Computed properties of RbAuSe2 (P4/mbm)

This crystal was built from RbAuS2 (P4/mbm; itself a constructed crystal) by replacing S by Se.

Method
The geometry is from r2SCAN (our DFT code, 500 eV cutoff) under symmetry constraints. Single-point runs followed with the hybrid HSE06 (our DFT code). Values from PBEsol (our DFT code) and the machine-learned potential SevenNet-l3i5 follow a separate relaxation.

Computing times, on virtual CPUs of a shared AMD EPYC server
Method | k-points | One run
r2SCAN (our DFT code) | 4×4×8 | 52 s on 1 CPU
PBEsol (our DFT code) | 4×4×8 | 34 s on 1 CPU
r2SCAN+rVV10 (VASP) | 4×4×8 | not given
mTASK (VASP) | 4×4×8 | not given
DD-r2SCANH (VASP) | 2×2×4 | not given
HSE06 (our DFT code) | 2×2×4 | 48 s on 1 CPU
SevenNet-l3i5 | n/a | under 1 s on 1 CPU
One run is the wall time to compute the 8-atom cell from scratch, at fixed geometry with those k-points, plus any analysis of its bands, orbitals and charges, which differs between methods. One run of DD-r2SCANH (VASP) leaves out the run for its permittivity.

Structure
data_RbAuSe2
_symmetry_space_group_name_H-M 'P4/mbm'
_symmetry_Int_Tables_number 127
_cell_length_a 8.033
_cell_length_b 8.033
_cell_length_c 3.722
_cell_angle_alpha 90
_cell_angle_beta 90
_cell_angle_gamma 90
loop_
_atom_site_label
_atom_site_fract_x
_atom_site_fract_y
_atom_site_fract_z
Se1 0.354 0.146 0.5
Rb1 0 0 0
Au1 0 0.5 0

Stability
At 0 K, r2SCAN finds no imaginary vibration at the zone centre, though PBEsol finds a vibration that is very soft or unstable.

Properties
Property | Method and value
Band gap (eV) | r2SCAN gives 1.17, HSE06 gives 1.82, PBEsol gives 0.93
Formation energy (eV/atom) | r2SCAN gives −0.716, PBEsol gives −0.577, SevenNet-l3i5 gives −0.597
Volume per atom (Å³) | r2SCAN gives 30.02, PBEsol gives 29.01, SevenNet-l3i5 gives 31.10
Mean static permittivity | r2SCAN gives 9.2
Bulk modulus (GPa) | PBEsol gives 23, SevenNet-l3i5 gives 17
Harmonic-mean electron mass (m_e) | r2SCAN gives 0.633, PBEsol gives 0.599
Harmonic-mean hole mass (m_e) | r2SCAN gives 4.07, PBEsol gives 4.20
Long-wavelength refractive index | r2SCAN gives 2.59, PBEsol gives 2.77
Shear modulus (GPa) | PBEsol gives 11, SevenNet-l3i5 gives 5

In r2SCAN the gap is indirect; the valence edge is mainly Se p; the conduction edge is mainly Se p and Au d.